Relaxed structures from a DFT study of interstitial H in amorphous In-Ga-Zn oxide (In:Ga:Zn = 2:1:2)

They can include metastable forms and reference structures, such as a clean host or a free molecule. Learned potentials proposed many of the starting structures, and made any amorphous part.

A periodic cell (Ga14HIn28O91Zn28, charge +1), relaxed in r2SCAN:
162
Lattice="12.817 0 0 0 12.817 0 0 0 12.817" pbc="T T T"
In 3.549 1.764 0.149
O 2.182 5.957 0.139
Ga 3.243 7.486 0.107
Zn 8.351 7.933 0.092
Ga 0.718 12.761 0.091
O 2.311 9.016 0.229
O 5.877 8.966 0.411
Zn 10.666 10.977 0.606
O 7.026 11.819 0.59
O 8.863 9.669 0.718
O 7.604 6.255 0.809
O 11.922 12.49 0.836
O 2.397 3.362 0.922
O 11.92 9.458 0.879
O 2.156 0.505 1.117
O 12.264 2.803 1.129
Zn 10.968 7.788 1.187
O 9.184 1.395 1.33
O 5.296 1.838 1.332
Zn 11.047 4.394 1.334
O 4.139 11.147 1.294
O 12.054 6.101 1.429
Zn 5.873 7.27 1.447
Ga 5.859 10.536 1.373
Zn 11.179 1.204 1.616
Zn 3.029 5.117 1.784
O 3.947 7.094 1.814
Zn 8.276 12.449 1.932
Ga 1.058 2.998 2.062
Ga 2.864 12.012 2.237
Zn 0.105 9.663 2.503
O 9.774 11.264 2.527
O 9.7 7.878 2.648
O 1.254 11.215 2.613
Ga 5.558 2.984 2.696
Ga 8.864 9.599 2.685
O 7.027 10.15 2.748
In 8.171 5.686 2.801
O 9.906 4.245 2.907
O 4.479 4.474 2.858
O 7.246 3.696 3.035
O 1.325 4.687 3.054
In 0.264 6.433 3.231
O 1.16 8.217 3.182
In 8.855 2.293 3.292
O 6.466 7.017 3.343
Zn 3.101 8.263 3.295
O 10.75 1.222 3.535
O 7.729 0.464 3.579
O 1.313 2.041 3.617
O 4.28 9.642 3.939
O 3.055 12.527 3.991
O 12.085 10.357 4.234
In 10.692 12.023 4.241
In 4.944 5.84 4.337
In 6.304 9.106 4.348
O 5.286 2.204 4.375
Ga 0.932 11.633 4.369
Zn 12.363 1.732 4.504
Zn 10.138 7.665 4.564
In 3.325 1.655 4.732
O 8.716 9.299 4.654
Zn 1.151 3.89 4.835
O 8.928 6.088 4.767
O 11.77 6.136 4.791
O 3.306 6.942 4.803
In 10.335 4.492 5.014
Ga 7.407 12.397 5.145
O 12.556 12.783 5.191
Zn 6.795 3.106 5.302
O 8.839 2.939 5.388
O 12.165 3.385 5.435
In 3.837 11.066 5.434
O 6.15 11.069 5.512
O 6.315 4.996 5.688
O 1.707 10.694 5.727
O 2.606 3.238 5.806
O 9.197 12.051 5.766
Zn 7.564 6.677 5.928
O 6.229 8.046 6.101
In 12.771 9.503 6.095
O 7.154 1.03 6.348
O 10.934 8.251 6.28
O 3.793 0.309 6.428
In 9.575 9.982 6.47
O 0.941 7.794 6.699
In 3.051 7.625 6.77
In 12.162 6.449 6.907
In 9.052 1.532 7.11
O 3.878 9.635 7.11
O 11.072 1.616 7.213
O 10.69 4.781 7.186
O 11.438 10.816 7.159
Zn 12.021 12.705 7.213
Ga 11.97 3.264 7.42
O 3.908 5.846 7.427
In 5.461 0.975 7.501
O 0.64 4.597 7.467
In 6.004 9.681 7.459
O 5.042 3.134 7.643
In 2.789 4.086 7.661
In 5.878 5.175 7.747
Zn 2.458 0.492 7.771
O 7.827 6.253 7.848
O 8.128 9.876 7.945
O 0.671 0.48 8.223
O 5.817 11.708 8.264
O 8.288 2.962 8.521
In 9.154 4.795 8.592
O 2.86 2.243 8.836
O 2.749 7.86 8.992
In 2.885 9.969 9.007
Zn 7.682 11.498 9.03
O 8.861 0.222 9.143
O 12.347 6.503 9.089
O 6.069 8.309 9.07
Zn 11.516 10.127 9.062
In 8.19 8.019 9.225
O 0.733 9.92 9.243
O 12.07 3.388 9.325
O 10.259 8.7 9.349
O 2.928 12.062 9.27
H 2.197 2.195 9.541
Ga 0.417 4.869 9.483
O 5.804 1.254 9.562
Zn 0.904 7.924 9.564
O 2.283 4.963 9.692
O 5.414 5.065 9.741
In 4.804 3.075 9.831
Zn 3.843 6.349 9.818
Zn 7.706 1.707 9.901
O 11.581 11.882 9.864
In 0.835 12.214 10.004
O 9.198 6.021 10.227
In 4.947 12.123 10.22
Ga 10.139 12.726 10.527
In 10.969 7.252 10.603
O 6.826 11.131 10.747
O 4.108 10.183 10.765
In 5.67 8.793 11.073
O 7.833 8.731 11.219
O 10.392 1.562 11.348
O 0.711 1.113 11.433
In 12.147 2.684 11.37
O 0.07 7.773 11.397
O 3.711 3.16 11.492
O 0.226 4.584 11.452
O 4.373 7.199 11.517
Zn 2.312 4.406 11.736
O 7.484 1.918 11.783
O 1.281 11.267 11.927
O 9.566 11.613 11.866
O 4.544 0.202 12.004
Ga 8.02 10.636 12.079
Zn 8.873 5.498 12.153
Zn 0.556 9.421 12.362
Zn 3.189 10.647 12.432
Ga 9.095 2.257 12.523
O 10.112 7.035 12.468
O 9.838 3.933 12.647
Zn 0.298 6.22 12.609
Zn 6.266 0.745 12.778

A periodic cell (Ga14HIn28O91Zn28, charge +1), relaxed in HSE06:
162
Lattice="12.817 0 0 0 12.817 0 0 0 12.817" pbc="T T T"
O 2.184 5.936 0.118
Ga 3.239 7.466 0.095
Zn 8.345 7.942 0.083
Ga 0.726 12.753 0.091
In 3.562 1.758 0.154
O 2.3 8.988 0.201
O 5.883 8.964 0.406
Zn 10.676 10.979 0.618
O 7.026 11.824 0.609
O 8.853 9.674 0.719
O 7.61 6.26 0.824
O 2.415 3.345 0.943
O 11.93 9.456 0.885
O 11.943 12.487 0.858
O 2.176 0.485 1.102
O 12.273 2.807 1.183
Zn 10.961 7.787 1.169
O 9.188 1.405 1.338
O 5.304 1.868 1.322
Zn 11.046 4.379 1.342
O 4.136 11.129 1.291
O 12.051 6.098 1.416
Zn 5.87 7.269 1.45
Ga 5.861 10.532 1.369
Zn 11.186 1.206 1.617
Zn 3.032 5.108 1.779
O 3.939 7.089 1.802
Zn 8.278 12.454 1.95
Ga 1.071 3 2.079
Ga 2.89 12.021 2.252
Zn 0.144 9.662 2.492
O 9.77 11.257 2.531
O 9.708 7.886 2.64
O 1.288 11.222 2.649
Ga 5.559 2.996 2.696
Ga 8.86 9.593 2.685
O 7.02 10.129 2.747
O 4.503 4.498 2.85
In 8.163 5.684 2.804
O 9.893 4.248 2.918
O 7.25 3.696 3.056
O 1.327 4.694 3.062
In 0.245 6.419 3.215
O 1.156 8.186 3.168
In 8.863 2.291 3.299
O 6.463 7.018 3.348
Zn 3.097 8.249 3.307
O 10.739 1.209 3.538
O 7.74 0.473 3.6
O 1.32 2.042 3.634
O 4.272 9.637 3.958
O 3.169 12.551 3.975
O 12.095 10.356 4.238
In 10.682 12.016 4.233
In 4.947 5.855 4.325
O 5.287 2.236 4.38
In 6.289 9.123 4.353
Ga 0.879 11.599 4.381
Zn 12.358 1.726 4.49
Zn 10.125 7.668 4.56
O 8.73 9.288 4.652
In 3.35 1.651 4.761
Zn 1.151 3.873 4.836
O 8.917 6.089 4.764
O 11.773 6.132 4.786
O 3.333 6.952 4.829
In 10.33 4.506 5.006
Ga 7.426 12.389 5.159
O 12.53 12.776 5.186
Zn 6.804 3.168 5.257
O 8.831 2.955 5.389
O 12.149 3.384 5.423
In 3.832 11.072 5.428
O 6.15 11.075 5.513
O 6.289 5.028 5.699
O 1.702 10.706 5.728
O 9.209 12.002 5.738
O 2.604 3.227 5.816
Zn 7.551 6.685 5.935
O 6.25 8.086 6.102
In 12.768 9.503 6.109
O 10.945 8.25 6.275
O 3.802 0.311 6.448
O 7.19 0.988 6.391
In 9.574 9.97 6.465
O 0.943 7.802 6.693
In 3.052 7.634 6.782
In 12.169 6.454 6.891
In 9.045 1.589 7.125
O 3.874 9.643 7.115
O 11.056 1.627 7.21
O 10.678 4.794 7.178
O 11.435 10.802 7.159
Zn 12.01 12.709 7.207
Ga 11.955 3.279 7.392
O 0.632 4.612 7.441
O 3.896 5.851 7.447
In 5.476 0.975 7.499
In 6.004 9.701 7.459
O 5.046 3.129 7.643
In 2.777 4.098 7.649
Zn 2.466 0.479 7.803
In 5.858 5.162 7.753
O 7.796 6.258 7.86
O 8.134 9.887 7.938
O 0.67 0.425 8.228
O 5.816 11.71 8.277
O 8.302 2.989 8.537
In 9.14 4.825 8.574
O 2.841 2.257 8.813
O 2.745 7.871 8.988
In 2.894 9.968 9.016
Zn 7.684 11.51 9.032
O 12.339 6.5 9.073
O 6.077 8.345 9.073
Zn 11.509 10.133 9.063
O 8.866 0.234 9.166
In 8.181 8.047 9.224
O 12.091 3.378 9.288
O 10.248 8.697 9.348
O 0.74 9.918 9.254
O 2.932 12.049 9.295
H 2.199 2.217 9.531
Ga 0.41 4.871 9.46
O 5.798 1.262 9.553
Zn 0.897 7.924 9.555
O 2.268 4.96 9.675
O 5.393 5.037 9.738
In 4.778 3.061 9.818
Zn 3.835 6.344 9.811
Zn 7.701 1.713 9.904
O 11.573 11.872 9.891
In 0.827 12.187 10.007
O 9.207 6.018 10.214
In 4.955 12.121 10.229
Ga 10.136 12.728 10.544
In 10.957 7.25 10.585
O 4.121 10.184 10.767
O 6.84 11.156 10.76
In 5.668 8.791 11.075
O 7.819 8.738 11.211
In 12.162 2.654 11.296
O 0.697 1.09 11.427
O 10.404 1.568 11.36
O 0.215 4.549 11.43
O 0.049 7.75 11.384
O 3.656 3.106 11.456
O 4.372 7.203 11.507
Zn 2.297 4.383 11.723
O 7.503 1.925 11.788
O 1.275 11.258 11.927
O 9.568 11.621 11.886
O 4.567 0.222 11.997
Zn 8.875 5.503 12.149
Ga 8.02 10.651 12.091
Zn 0.546 9.403 12.347
O 10.101 7.049 12.445
Zn 3.179 10.622 12.435
Ga 9.104 2.265 12.532
Zn 0.297 6.193 12.592
O 9.817 3.941 12.67
Zn 6.28 0.755 12.779

A periodic cell (Ga14HIn28O91Zn28, charge +1), relaxed in r2SCAN:
162
Lattice="12.817 0 0 0 12.817 0 0 0 12.817" pbc="T T T"
Zn 6.226 0.748 0.014
In 3.551 1.815 0.133
O 2.219 5.995 0.115
Ga 3.255 7.545 0.102
Zn 8.412 7.904 0.076
Ga 0.689 12.778 0.144
O 2.31 9.074 0.185
O 5.869 9.011 0.379
Zn 10.668 10.944 0.607
O 7.063 11.841 0.564
O 8.861 9.658 0.711
O 2.349 3.401 0.835
O 7.669 6.232 0.801
O 11.971 9.464 0.802
O 11.901 12.482 0.895
O 2.159 0.547 1.102
O 12.222 2.79 1.19
Zn 11.044 7.797 1.177
O 4.158 11.199 1.268
O 9.121 1.384 1.409
O 5.225 1.78 1.416
Zn 5.906 7.316 1.397
Ga 5.875 10.566 1.355
Zn 11.025 4.426 1.479
O 12.092 6.083 1.462
Zn 11.086 1.163 1.662
Zn 3.055 5.141 1.725
O 3.966 7.144 1.804
Ga 1.076 3.017 2.024
Zn 8.23 12.418 2.007
Ga 2.892 12.062 2.227
Zn 0.151 9.693 2.422
O 9.778 11.253 2.513
O 9.771 7.918 2.613
O 1.282 11.248 2.576
Ga 5.553 2.993 2.728
Ga 8.864 9.593 2.675
O 7.034 10.192 2.738
O 4.458 4.485 2.841
In 8.133 5.633 2.82
O 7.259 3.674 2.891
O 9.919 4.17 3.017
O 1.354 4.691 3.027
O 1.163 8.251 3.175
In 0.311 6.449 3.269
O 6.478 7.062 3.276
Zn 3.106 8.332 3.274
In 8.779 2.267 3.4
O 10.71 1.195 3.581
O 1.363 2.046 3.555
O 7.708 0.418 3.663
O 4.3 9.688 3.915
O 3.021 12.538 4.002
O 12.13 10.347 4.169
In 10.736 11.975 4.227
Zn 12.419 1.665 4.328
In 4.916 5.928 4.266
In 6.322 9.108 4.34
O 5.298 2.264 4.427
Ga 0.984 11.647 4.351
Zn 10.109 7.647 4.501
O 8.672 9.24 4.638
O 8.95 6.077 4.732
In 3.366 1.644 4.785
Zn 1.214 3.852 4.758
O 11.86 6.025 4.819
O 3.26 6.995 4.766
In 10.363 4.446 5.116
Ga 7.469 12.294 5.217
O 12.585 12.772 5.194
O 8.773 2.945 5.471
O 12.266 3.22 5.473
O 6.169 10.994 5.55
In 3.861 11.071 5.454
Zn 6.674 3.181 5.573
O 6.314 5.157 5.572
O 1.724 10.656 5.694
O 9.272 11.903 5.723
O 2.472 3.114 5.929
Zn 7.608 6.707 5.917
In 12.81 9.448 5.985
O 6.202 8.03 6.094
O 10.926 8.263 6.174
O 3.848 0.273 6.421
O 7.262 0.753 6.537
In 9.575 9.925 6.479
O 0.894 7.725 6.721
In 3.036 7.584 6.766
In 11.991 6.53 6.933
O 10.612 4.993 7.136
O 3.841 9.623 7.116
O 11.517 10.729 7.138
In 9.012 1.612 7.193
Ga 12.567 2.519 7.213
O 3.84 5.714 7.266
Zn 11.982 12.593 7.29
O 11.027 1.512 7.425
O 5.915 3.126 7.4
In 5.471 1.044 7.53
In 5.978 9.656 7.46
In 5.876 5.252 7.664
Zn 2.548 0.734 7.815
In 2.729 4.043 7.806
O 0.66 0.973 7.924
O 0.581 4.006 7.895
O 7.835 6.255 7.852
O 8.117 9.856 7.95
O 5.742 11.677 8.299
O 3.505 2.27 8.558
In 9.239 4.829 8.639
O 8.581 2.929 8.764
O 2.793 7.837 8.956
In 2.809 9.993 8.979
Zn 7.636 11.493 9.016
O 12.348 6.417 9.082
O 6.06 8.294 9.075
Zn 11.614 10.112 9.055
O 8.863 0.156 9.208
H 11.096 2.915 9.201
In 8.186 7.998 9.227
O 2.73 12.136 9.206
O 10.309 8.7 9.284
O 0.725 9.797 9.333
Zn 0.953 7.794 9.54
O 5.913 1.235 9.6
Ga 0.281 4.759 9.591
O 5.309 5.063 9.629
O 11.676 12.043 9.625
O 2.207 5.039 9.733
O 11.391 3.63 9.789
In 4.952 3.057 9.891
Zn 3.825 6.363 9.878
Zn 7.788 1.674 9.992
In 0.847 12.479 10.047
In 4.945 12.154 10.21
O 9.174 6.09 10.258
Ga 10.188 12.686 10.507
In 10.982 7.281 10.591
O 4.048 10.25 10.706
O 6.793 11.075 10.765
In 5.673 8.879 11.045
O 7.86 8.716 11.216
O 0.097 7.723 11.378
O 0.574 1.197 11.515
O 10.336 1.442 11.49
O 0.256 4.535 11.499
O 4.395 7.264 11.519
O 3.884 3.28 11.569
In 11.96 2.768 11.742
Zn 2.364 4.42 11.69
O 9.691 11.42 11.731
O 7.416 1.98 11.857
O 1.256 11.348 11.894
O 4.507 0.229 11.979
Ga 8.059 10.598 12.046
Zn 8.961 5.467 12.165
Zn 0.576 9.444 12.229
Zn 3.175 10.72 12.411
O 10.184 7.014 12.477
Ga 9.03 2.232 12.604
Zn 0.325 6.21 12.626
O 9.927 3.87 12.691

A periodic cell (Ga14HIn28O91Zn28, charge +1), relaxed in HSE06:
162
Lattice="12.817 0 0 0 12.817 0 0 0 12.817" pbc="T T T"
Zn 6.258 0.766 0.005
O 2.229 5.952 0.102
Ga 3.29 7.474 0.09
Zn 8.396 7.912 0.065
In 3.56 1.783 0.16
O 2.348 8.993 0.195
Ga 0.716 12.726 0.23
O 5.856 9.006 0.365
Zn 10.677 10.927 0.633
O 7.078 11.846 0.571
O 8.842 9.655 0.715
O 2.339 3.351 0.848
O 7.651 6.242 0.811
O 11.96 9.431 0.854
O 11.924 12.454 0.972
O 2.198 0.511 1.144
O 12.22 2.773 1.158
Zn 11.005 7.768 1.168
Ga 5.901 10.565 1.332
O 4.182 11.192 1.283
O 9.103 1.406 1.405
O 5.253 1.802 1.394
Zn 10.998 4.403 1.436
O 12.07 6.066 1.434
Zn 5.911 7.312 1.401
Zn 11.065 1.16 1.636
Zn 3.036 5.092 1.719
O 3.978 7.11 1.807
Ga 1.055 3.006 2.028
Zn 8.229 12.432 2.025
Ga 2.928 12.034 2.271
Zn 0.154 9.673 2.468
O 9.76 11.24 2.513
O 9.75 7.908 2.615
O 1.323 11.209 2.604
Ga 5.551 2.987 2.726
Ga 8.85 9.58 2.684
O 7.022 10.171 2.733
O 4.463 4.478 2.825
In 8.125 5.643 2.819
O 7.245 3.689 2.963
O 9.906 4.193 3.005
O 1.323 4.694 2.996
In 0.26 6.427 3.239
O 1.158 8.194 3.154
O 6.472 7.072 3.286
Zn 3.093 8.316 3.287
In 8.789 2.28 3.393
O 10.691 1.194 3.559
O 1.336 2.057 3.569
O 7.71 0.442 3.679
O 4.262 9.702 3.946
O 3.016 12.554 4.035
In 4.899 5.941 4.211
O 12.127 10.331 4.181
In 10.741 11.97 4.192
Zn 12.386 1.673 4.329
In 6.284 9.144 4.341
O 5.286 2.239 4.407
Ga 0.988 11.646 4.358
Zn 10.087 7.648 4.515
O 8.67 9.232 4.636
Zn 1.21 3.851 4.736
O 8.916 6.08 4.733
In 3.368 1.65 4.832
O 11.831 6.068 4.811
O 3.283 7.001 4.804
In 10.348 4.483 5.098
O 12.554 12.758 5.134
Ga 7.489 12.3 5.223
O 12.239 3.266 5.421
O 8.774 2.975 5.452
Zn 6.664 3.24 5.484
O 6.158 11.025 5.543
In 3.845 11.089 5.482
O 6.242 5.197 5.573
O 1.71 10.666 5.712
O 9.286 11.864 5.666
O 2.585 3.257 5.845
Zn 7.551 6.729 5.896
In 12.794 9.468 5.999
O 6.204 8.096 6.09
O 10.923 8.278 6.194
O 3.851 0.291 6.458
In 9.578 9.933 6.458
O 7.327 0.685 6.611
O 0.882 7.755 6.735
In 3.024 7.607 6.779
In 11.996 6.54 6.933
O 10.59 5.027 7.127
O 3.842 9.637 7.132
O 11.523 10.76 7.142
In 9.007 1.696 7.179
Ga 12.539 2.588 7.165
O 5.998 3.106 7.328
Zn 12.012 12.645 7.263
O 11.009 1.558 7.392
O 3.831 5.781 7.406
In 5.502 1.059 7.506
In 5.989 9.689 7.458
O 0.682 1.073 7.688
In 5.856 5.201 7.659
O 0.564 4.104 7.804
In 2.701 4.073 7.769
O 7.774 6.281 7.839
Zn 2.534 0.756 7.896
O 8.136 9.877 7.938
O 5.742 11.679 8.316
O 3.518 2.328 8.509
In 9.168 4.884 8.577
O 8.629 2.967 8.78
O 2.753 7.877 8.966
In 2.844 10 8.988
Zn 11.584 10.139 9.041
Zn 7.659 11.52 9.005
O 12.343 6.424 9.088
O 6.073 8.346 9.074
H 11.127 2.875 9.167
In 8.182 8.036 9.22
O 2.692 12.13 9.235
O 8.878 0.177 9.261
O 10.305 8.711 9.305
O 0.738 9.899 9.412
O 5.904 1.257 9.572
Ga 0.282 4.753 9.564
O 5.331 5.006 9.626
Zn 0.934 7.833 9.577
O 11.68 12.065 9.634
O 2.194 5.009 9.719
O 11.547 3.495 9.777
Zn 3.826 6.341 9.813
In 4.905 3.034 9.916
Zn 7.783 1.695 9.972
O 9.17 6.102 10.216
In 0.846 12.206 10.175
In 4.994 12.151 10.23
Ga 10.2 12.7 10.539
In 10.968 7.273 10.58
O 4.07 10.262 10.717
O 6.829 11.1 10.767
In 5.672 8.865 11.042
O 7.847 8.725 11.207
O 0.074 7.7 11.389
O 0.609 1.058 11.541
O 0.263 4.495 11.486
O 4.399 7.243 11.475
O 10.385 1.433 11.554
O 3.844 3.228 11.578
In 12.073 2.667 11.709
Zn 2.351 4.388 11.674
O 9.723 11.412 11.749
O 7.444 1.987 11.839
O 4.548 0.254 11.966
Ga 8.08 10.607 12.044
O 1.27 11.258 12.032
Zn 8.926 5.477 12.133
Zn 0.587 9.355 12.337
O 10.152 7.019 12.447
Zn 3.203 10.638 12.453
Ga 9.046 2.254 12.596
Zn 0.33 6.161 12.613
O 9.867 3.903 12.691

A periodic cell (Ga14HIn28O91Zn28, charge -1), relaxed in r2SCAN:
162
Lattice="12.817 0 0 0 12.817 0 0 0 12.817" pbc="T T T"
Zn 6.254 0.799 0.018
O 2.238 5.973 0.118
Ga 3.28 7.521 0.099
Zn 8.408 7.919 0.058
Ga 0.672 12.762 0.101
In 3.525 1.839 0.238
O 2.279 9.013 0.238
O 5.902 9.017 0.382
Zn 10.644 10.908 0.623
O 7.011 11.845 0.602
O 8.845 9.655 0.736
O 7.675 6.256 0.798
O 11.955 9.442 0.885
O 11.925 12.386 0.91
O 12.267 2.56 0.963
O 2.109 0.531 1.13
O 2.375 3.371 1.167
Zn 11.046 7.751 1.246
O 4.119 11.177 1.229
O 9.119 1.373 1.378
O 5.272 1.83 1.408
O 12.148 6.127 1.436
Zn 5.939 7.306 1.412
Ga 5.832 10.557 1.386
Zn 11.08 1.099 1.599
Zn 11.288 4.289 1.578
Zn 3.033 5.163 1.792
O 4.014 7.21 1.792
Zn 8.224 12.426 1.994
Ga 0.967 2.75 2.099
Ga 2.908 12.068 2.254
Zn 0.195 9.62 2.477
O 9.746 11.234 2.526
O 9.722 7.853 2.644
Ga 5.613 3.041 2.708
O 4.643 4.605 2.693
Ga 8.846 9.559 2.705
O 1.33 11.225 2.682
In 8.219 5.686 2.806
O 7.02 10.18 2.757
O 7.316 3.713 2.89
O 9.917 4.216 2.957
O 0.101 4.098 3.09
H 2.2 5.591 3.22
In 0.461 6.235 3.228
O 6.537 7.091 3.301
O 1.135 8.184 3.271
Zn 3.076 8.32 3.282
In 8.806 2.289 3.368
O 10.716 1.196 3.536
O 7.73 0.431 3.657
O 1.34 1.816 3.688
O 4.282 9.714 3.873
O 3.442 12.612 3.885
In 4.965 5.917 4.24
O 12.082 10.321 4.213
In 10.651 11.986 4.234
In 6.268 9.11 4.342
O 5.307 2.356 4.406
Ga 0.801 11.578 4.384
Zn 12.319 1.681 4.516
Zn 10.223 7.623 4.538
In 3.362 1.704 4.737
O 8.726 9.239 4.654
Zn 0.98 3.757 4.802
O 8.986 6.085 4.783
O 11.861 6.107 4.811
O 3.456 7.115 4.839
In 10.381 4.468 5.032
Ga 7.44 12.319 5.208
O 12.463 12.735 5.232
In 3.845 11.133 5.393
O 8.77 2.954 5.452
O 6.147 11.023 5.543
Zn 6.698 3.198 5.555
O 12.076 3.227 5.608
O 2.628 3.463 5.614
O 6.33 5.194 5.612
O 1.71 10.72 5.7
O 9.222 11.913 5.749
Zn 7.613 6.747 5.911
O 6.268 8.101 6.127
In 12.797 9.452 6.086
O 10.961 8.22 6.276
O 3.778 0.349 6.417
O 7.219 0.786 6.518
In 9.591 9.918 6.488
In 3.104 7.668 6.796
O 0.972 7.775 6.768
In 12.18 6.407 6.91
O 3.867 9.704 7.101
In 8.982 1.592 7.201
O 10.676 4.778 7.215
O 11.477 10.77 7.159
O 5.839 3.127 7.338
Zn 12.005 12.679 7.268
O 10.986 1.532 7.385
O 3.887 5.829 7.428
In 5.431 1.055 7.522
Ga 11.884 3.183 7.538
O 0.574 4.541 7.53
In 5.997 9.734 7.458
In 2.668 4.145 7.596
In 5.895 5.217 7.698
Zn 2.501 0.702 7.86
O 7.844 6.293 7.867
O 8.13 9.904 7.967
O 0.675 0.603 8.188
O 5.759 11.729 8.322
O 3.348 2.381 8.446
In 9.171 4.843 8.64
O 8.478 2.964 8.723
O 2.796 7.915 8.986
In 2.869 10.053 8.983
O 12.345 6.506 9.088
O 6.059 8.341 9.066
Zn 11.551 10.147 9.068
Zn 7.627 11.523 9.055
O 8.802 0.212 9.244
In 8.187 8.052 9.226
O 0.743 9.927 9.228
O 10.273 8.726 9.336
O 2.897 12.153 9.293
O 11.966 3.419 9.424
Ga 0.37 4.853 9.528
Zn 0.929 7.925 9.497
O 5.803 1.312 9.598
O 2.245 5.008 9.682
O 5.341 5.024 9.675
Zn 3.842 6.372 9.8
O 11.585 11.933 9.819
In 4.723 3.074 9.879
Zn 7.692 1.742 9.989
In 0.829 12.356 9.997
O 9.227 6.05 10.283
In 4.915 12.187 10.258
In 10.991 7.29 10.597
Ga 10.127 12.719 10.55
O 4.064 10.235 10.759
O 6.769 11.101 10.789
In 5.67 8.875 11.053
O 7.848 8.74 11.213
O 10.361 1.515 11.431
O 0.11 7.79 11.355
O 0.642 1.118 11.465
In 12.08 2.718 11.501
O 0.243 4.604 11.489
O 4.388 7.252 11.486
O 3.717 3.257 11.607
Zn 2.299 4.471 11.671
O 7.467 2.002 11.868
O 1.254 11.289 11.907
O 9.583 11.539 11.851
O 4.534 0.331 12.01
Ga 7.999 10.632 12.106
Zn 9.042 5.47 12.234
Zn 0.542 9.443 12.312
Zn 3.134 10.647 12.426
O 10.187 7.078 12.481
Ga 9.097 2.287 12.594
Zn 0.337 6.265 12.609
O 9.993 3.899 12.728

A periodic cell (Ga14HIn28O91Zn28, charge -1), relaxed in HSE06:
162
Lattice="12.817 0 0 0 12.817 0 0 0 12.817" pbc="T T T"
Zn 6.265 0.811 0.009
O 2.245 5.959 0.107
Ga 3.292 7.5 0.088
Zn 8.407 7.928 0.055
Ga 0.686 12.746 0.1
In 3.529 1.824 0.247
O 2.296 8.991 0.2
O 5.901 9.021 0.378
Zn 10.654 10.91 0.631
O 7.014 11.854 0.616
O 8.831 9.661 0.74
O 7.678 6.263 0.819
O 11.961 9.44 0.89
O 11.939 12.392 0.911
O 12.272 2.571 0.957
O 2.132 0.502 1.119
O 2.388 3.349 1.187
Zn 11.037 7.75 1.228
O 4.125 11.174 1.243
O 9.123 1.387 1.382
O 5.282 1.859 1.386
O 12.145 6.129 1.424
Zn 5.94 7.309 1.417
Ga 5.843 10.56 1.379
Zn 11.088 1.106 1.588
Zn 11.268 4.294 1.566
Zn 3.031 5.151 1.79
O 4.015 7.207 1.783
Zn 8.235 12.435 2.005
Ga 0.959 2.771 2.103
Ga 2.91 12.055 2.269
Zn 0.188 9.624 2.495
O 9.748 11.229 2.53
O 9.735 7.872 2.641
Ga 5.602 3.048 2.703
O 4.648 4.617 2.698
Ga 8.845 9.558 2.71
O 1.33 11.222 2.694
In 8.2 5.674 2.815
O 7.014 10.164 2.758
O 7.306 3.708 2.942
O 9.906 4.218 2.964
O 0.103 4.117 3.087
H 2.187 5.598 3.234
In 0.442 6.239 3.216
O 1.136 8.166 3.234
O 6.531 7.094 3.31
Zn 3.074 8.308 3.289
In 8.818 2.288 3.369
O 10.717 1.184 3.528
O 7.737 0.442 3.668
O 1.329 1.838 3.688
O 4.268 9.715 3.903
O 3.389 12.606 3.917
In 4.96 5.935 4.226
O 12.094 10.32 4.233
In 10.669 11.979 4.218
In 6.252 9.127 4.346
O 5.276 2.345 4.383
Ga 0.813 11.573 4.396
Zn 12.31 1.682 4.513
Zn 10.202 7.63 4.541
O 8.736 9.23 4.654
In 3.352 1.698 4.759
Zn 0.973 3.757 4.803
O 8.972 6.084 4.778
O 11.862 6.106 4.815
O 3.465 7.117 4.857
In 10.38 4.484 5.025
Ga 7.467 12.31 5.209
O 12.466 12.732 5.22
O 8.774 2.964 5.442
In 3.841 11.133 5.411
Zn 6.688 3.222 5.494
O 6.148 11.037 5.54
O 12.06 3.235 5.602
O 2.606 3.437 5.637
O 6.295 5.208 5.611
O 1.708 10.714 5.715
O 9.243 11.873 5.705
Zn 7.59 6.741 5.916
O 6.285 8.137 6.121
In 12.794 9.468 6.113
O 10.967 8.226 6.278
O 3.801 0.355 6.434
In 9.593 9.913 6.478
O 7.276 0.736 6.557
In 3.098 7.671 6.802
O 0.969 7.785 6.757
In 12.182 6.419 6.901
O 3.872 9.704 7.113
In 8.983 1.653 7.195
O 10.664 4.789 7.216
O 11.469 10.769 7.168
O 5.872 3.094 7.284
Zn 12.007 12.692 7.254
O 10.979 1.548 7.375
O 3.878 5.829 7.437
In 5.474 1.038 7.503
Ga 11.869 3.204 7.527
O 0.562 4.564 7.514
In 6.005 9.745 7.458
In 2.645 4.161 7.594
In 5.872 5.163 7.687
Zn 2.524 0.709 7.899
O 7.804 6.285 7.875
O 8.142 9.908 7.958
O 0.692 0.541 8.193
O 5.772 11.725 8.331
O 3.326 2.415 8.445
In 9.149 4.867 8.623
O 8.489 2.986 8.727
O 2.794 7.921 8.98
In 2.879 10.049 8.992
O 12.335 6.507 9.08
O 6.074 8.375 9.07
Zn 11.542 10.157 9.074
Zn 7.644 11.528 9.058
In 8.181 8.07 9.227
O 0.754 9.927 9.224
O 8.813 0.219 9.279
O 10.262 8.726 9.345
O 2.911 12.14 9.313
O 12.004 3.397 9.408
Ga 0.358 4.858 9.519
Zn 0.926 7.928 9.499
O 5.795 1.32 9.576
O 2.225 5.021 9.677
O 5.318 4.972 9.652
Zn 3.845 6.365 9.786
In 4.686 3.042 9.891
O 11.588 11.921 9.864
Zn 7.69 1.745 9.981
In 0.832 12.325 9.999
O 9.231 6.051 10.265
In 4.929 12.181 10.258
In 10.983 7.29 10.586
Ga 10.133 12.726 10.575
O 4.082 10.235 10.757
O 6.782 11.114 10.798
In 5.674 8.874 11.055
O 7.839 8.742 11.21
O 0.093 7.777 11.349
O 10.384 1.528 11.448
O 0.652 1.093 11.461
In 12.117 2.69 11.48
O 0.231 4.587 11.478
O 4.402 7.247 11.473
O 3.671 3.217 11.599
Zn 2.288 4.466 11.653
O 7.486 2.007 11.862
O 1.26 11.276 11.907
O 9.584 11.55 11.873
O 4.555 0.348 11.991
Ga 8.003 10.643 12.115
Zn 9.03 5.48 12.222
Zn 0.548 9.425 12.322
Zn 3.144 10.634 12.429
O 10.176 7.085 12.461
Ga 9.106 2.298 12.596
Zn 0.341 6.25 12.6
O 9.957 3.917 12.753
